Relaxed structures from a DFT study of star-C4 adsorbed on Ni/Si-terminated NiSi(111)

They can include metastable forms and reference structures, such as a clean host or a free molecule. Learned potentials proposed many of the starting structures, and made any amorphous part.

A slab (C4Ni42Si48), relaxed in rev-vdW-DF2 with the first 51 atoms held:
94
Lattice="12.2077 0 0 -3.6401 9.4845 0 0 0 22.5" pbc="T T F"
Si 10.925 0.632 6
Si 5.643 3.794 6
Si 0.36 6.955 6
Ni 10.224 2.833 6.214
Ni 4.942 5.995 6.214
Ni -0.341 9.156 6.214
Si 5.426 0.475 6.349
Si 0.144 3.637 6.349
Si 7.069 6.798 6.349
Si 1.746 1.488 6.425
Si 8.671 4.65 6.425
Si 3.389 7.811 6.425
Ni 3.874 2.291 6.56
Ni -1.409 5.453 6.56
Ni 5.516 8.614 6.56
Si 8.455 1.331 6.774
Si 3.172 4.492 6.774
Si -2.11 7.654 6.774
Ni 6.365 2.25 7.511
Ni 1.083 5.412 7.511
Ni 8.008 8.573 7.511
Ni -0.119 1.743 7.78
Ni 6.806 4.905 7.78
Ni 1.523 8.066 7.78
Si 9.998 2.662 8.517
Si 4.716 5.824 8.517
Si -0.567 8.985 8.517
Ni 2.372 1.702 8.731
Ni 9.297 4.863 8.731
Ni 4.015 8.025 8.731
Si 6.102 0.357 8.942
Si 4.499 2.505 8.866
Si 0.82 3.518 8.942
Si -0.783 5.667 8.866
Si 7.745 6.68 8.942
Si 6.142 8.828 8.866
Ni 8.229 1.16 9.077
Ni 2.947 4.321 9.077
Ni -2.336 7.483 9.077
Si 0.603 0.2 9.291
Si 7.528 3.361 9.291
Si 2.246 6.522 9.291
Ni 10.721 1.119 10.028
Ni 5.438 4.28 10.028
Ni 0.156 7.441 10.028
Ni 4.236 0.612 10.297
Ni -1.046 3.773 10.297
Ni 5.879 6.934 10.297
Si 2.147 1.531 11.033
Si 9.072 4.692 11.033
Si 3.789 7.854 11.033
Ni 1.438 3.721 11.243
Ni 8.38 6.896 11.178
Ni 6.678 0.591 11.346
Si 8.827 1.369 11.431
Si 5.135 2.414 11.357
Si 3.573 4.499 11.428
Si -1.693 7.681 11.411
Ni 7.342 3.214 11.494
Si -0.128 5.522 11.522
Si 6.798 8.701 11.494
Ni 0.376 0.014 11.591
Ni 2.023 6.318 11.61
Si -0.293 2.225 11.795
Si 6.612 5.403 11.8
Si 1.313 8.53 11.772
Ni 9.839 3.139 12.483
Ni -0.842 9.454 12.632
Ni 4.455 6.203 12.711
Ni 3.277 2.599 12.88
Ni -2.055 5.747 12.873
Ni 4.904 8.959 12.854
Ni 6.096 2.26 13.312
Si 8.214 6.909 13.512
Si 1.2 3.438 13.622
Ni 0.377 5.634 13.769
Ni 7.275 9.004 13.764
Ni 1.004 8.1 13.913
Si 0.863 0.121 13.988
Ni -0.569 1.929 13.997
Ni 6.616 5.258 14.036
Si 2.5 6.385 13.978
Si -1.187 7.538 14.033
Si 2.98 9.244 13.995
Si 9.367 1.354 14.055
Si 4.354 4.197 14.086
Si 4.283 0.951 14.189
Si 8.603 4.193 14.211
Si 5.802 7.362 14.268
Si -1.165 4.096 14.461
C 8.086 2.498 14.861
C 5.935 3.689 14.877
C 5.955 1.19 15.016
C 6.678 2.458 15.172

A slab (C4Ni42Si48), relaxed in rev-vdW-DF2 with the first 51 atoms held:
94
Lattice="12.2077 0 0 -3.6401 9.4845 0 0 0 22.5" pbc="T T F"
Si 10.925 0.632 6
Si 5.643 3.794 6
Si 0.36 6.955 6
Ni 10.224 2.833 6.214
Ni 4.942 5.995 6.214
Ni -0.341 9.156 6.214
Si 5.426 0.475 6.349
Si 0.144 3.637 6.349
Si 7.069 6.798 6.349
Si 1.746 1.488 6.425
Si 8.671 4.65 6.425
Si 3.389 7.811 6.425
Ni 3.874 2.291 6.56
Ni -1.409 5.453 6.56
Ni 5.516 8.614 6.56
Si 8.455 1.331 6.774
Si 3.172 4.492 6.774
Si -2.11 7.654 6.774
Ni 6.365 2.25 7.511
Ni 1.083 5.412 7.511
Ni 8.008 8.573 7.511
Ni -0.119 1.743 7.78
Ni 6.806 4.905 7.78
Ni 1.523 8.066 7.78
Si 9.998 2.662 8.517
Si 4.716 5.824 8.517
Si -0.567 8.985 8.517
Ni 2.372 1.702 8.731
Ni 9.297 4.863 8.731
Ni 4.015 8.025 8.731
Si 6.102 0.357 8.942
Si 4.499 2.505 8.866
Si 0.82 3.518 8.942
Si -0.783 5.667 8.866
Si 7.745 6.68 8.942
Si 6.142 8.828 8.866
Ni 8.229 1.16 9.077
Ni 2.947 4.321 9.077
Ni -2.336 7.483 9.077
Si 0.603 0.2 9.291
Si 7.528 3.361 9.291
Si 2.246 6.522 9.291
Ni 10.721 1.119 10.028
Ni 5.438 4.28 10.028
Ni 0.156 7.441 10.028
Ni 4.236 0.612 10.297
Ni -1.046 3.773 10.297
Ni 5.879 6.934 10.297
Si 2.147 1.531 11.033
Si 9.072 4.692 11.033
Si 3.789 7.854 11.033
Ni 6.737 0.548 11.17
Ni 1.43 3.73 11.21
Ni 8.362 6.89 11.232
Si 8.892 1.405 11.389
Si 5.087 2.424 11.395
Si 3.549 4.563 11.397
Si -1.692 7.677 11.418
Si 6.864 8.7 11.419
Si -0.084 5.542 11.536
Ni 0.411 0.025 11.6
Ni 7.284 3.171 11.614
Ni 2.05 6.399 11.652
Si -0.34 2.247 11.809
Si 1.277 8.564 11.817
Si 6.635 5.397 11.852
Ni 4.549 6.292 12.475
Ni 2.821 0.019 12.639
Ni 9.661 3.163 12.722
Ni 4.982 8.864 12.674
Ni -2.025 5.771 12.817
Ni 3.205 2.76 12.853
Si 6.699 1.188 13.233
Ni 5.512 3.066 13.555
Si 1.199 3.527 13.607
Si 8.203 6.681 13.65
Ni 7.393 8.873 13.665
Ni 0.482 5.768 13.777
Si 0.91 0.141 13.974
Si 9.62 1.143 13.962
Ni -0.498 1.957 14.014
Si -1.214 7.53 14.033
Ni 0.932 8.212 14
Si 4.002 4.729 14.124
Ni 6.34 5.286 14.112
Si 2.726 6.823 14.117
Si 4.266 1.145 14.164
Si 7.719 3.234 14.264
Si -1.104 4.181 14.273
Si 5.744 7.466 14.398
C 4.026 8.179 14.633
C 5.7 0.115 14.688
C 7.944 1.306 14.75
C 7.123 0.034 14.913

A slab (C4Ni42Si48), relaxed in rev-vdW-DF2 with the first 51 atoms held:
94
Lattice="12.2077 0 0 -3.6401 9.4845 0 0 0 22.5" pbc="T T F"
Si 10.925 0.632 6
Si 5.643 3.794 6
Si 0.36 6.955 6
Ni 10.224 2.833 6.214
Ni 4.942 5.995 6.214
Ni -0.341 9.156 6.214
Si 5.426 0.475 6.349
Si 0.144 3.637 6.349
Si 7.069 6.798 6.349
Si 1.746 1.488 6.425
Si 8.671 4.65 6.425
Si 3.389 7.811 6.425
Ni 3.874 2.291 6.56
Ni -1.409 5.453 6.56
Ni 5.516 8.614 6.56
Si 8.455 1.331 6.774
Si 3.172 4.492 6.774
Si -2.11 7.654 6.774
Ni 6.365 2.25 7.511
Ni 1.083 5.412 7.511
Ni 8.008 8.573 7.511
Ni -0.119 1.743 7.78
Ni 6.806 4.905 7.78
Ni 1.523 8.066 7.78
Si 9.998 2.662 8.517
Si 4.716 5.824 8.517
Si -0.567 8.985 8.517
Ni 2.372 1.702 8.731
Ni 9.297 4.863 8.731
Ni 4.015 8.025 8.731
Si 6.102 0.357 8.942
Si 4.499 2.505 8.866
Si 0.82 3.518 8.942
Si -0.783 5.667 8.866
Si 7.745 6.68 8.942
Si 6.142 8.828 8.866
Ni 8.229 1.16 9.077
Ni 2.947 4.321 9.077
Ni -2.336 7.483 9.077
Si 0.603 0.2 9.291
Si 7.528 3.361 9.291
Si 2.246 6.522 9.291
Ni 10.721 1.119 10.028
Ni 5.438 4.28 10.028
Ni 0.156 7.441 10.028
Ni 4.236 0.612 10.297
Ni -1.046 3.773 10.297
Ni 5.879 6.934 10.297
Si 2.147 1.531 11.033
Si 9.072 4.692 11.033
Si 3.789 7.854 11.033
Ni 6.686 0.529 11.122
Ni 1.45 3.716 11.233
Ni 8.366 6.9 11.193
Si 8.783 1.371 11.414
Si 3.596 4.483 11.428
Si -1.704 7.67 11.415
Ni 7.344 3.253 11.517
Si -0.145 5.514 11.534
Si 6.763 8.71 11.521
Ni 0.362 0.01 11.584
Si 5.218 2.35 11.603
Ni 2.014 6.324 11.62
Si -0.29 2.223 11.789
Si 6.587 5.425 11.818
Si 1.332 8.537 11.766
Ni 9.845 3.131 12.441
Ni 4.432 6.257 12.648
Ni -0.842 9.45 12.633
Ni 3.256 2.614 12.849
Ni -2.101 5.734 12.94
Ni 4.841 9.01 12.901
Ni 6.904 1.639 13.228
Si 8.171 6.954 13.533
Si 1.189 3.446 13.612
Ni 0.352 5.637 13.765
Ni 7.247 9.05 13.775
Ni 1.026 8.06 13.908
Si 0.855 0.146 13.974
Si 4.389 0.992 14.003
Ni -0.591 1.95 13.995
Si 8.438 4.229 13.957
Ni 6.507 5.362 14.049
Si 2.495 6.259 13.997
Si -1.189 7.553 14.033
Si 9.354 1.413 14.089
Si 4.247 4.25 14.109
Si 5.725 7.442 14.291
Si 2.989 9.076 14.315
Si -1.16 4.09 14.457
C 8.032 2.581 14.792
C 5.854 3.775 14.836
C 5.947 1.227 14.988
C 6.592 2.541 15.034
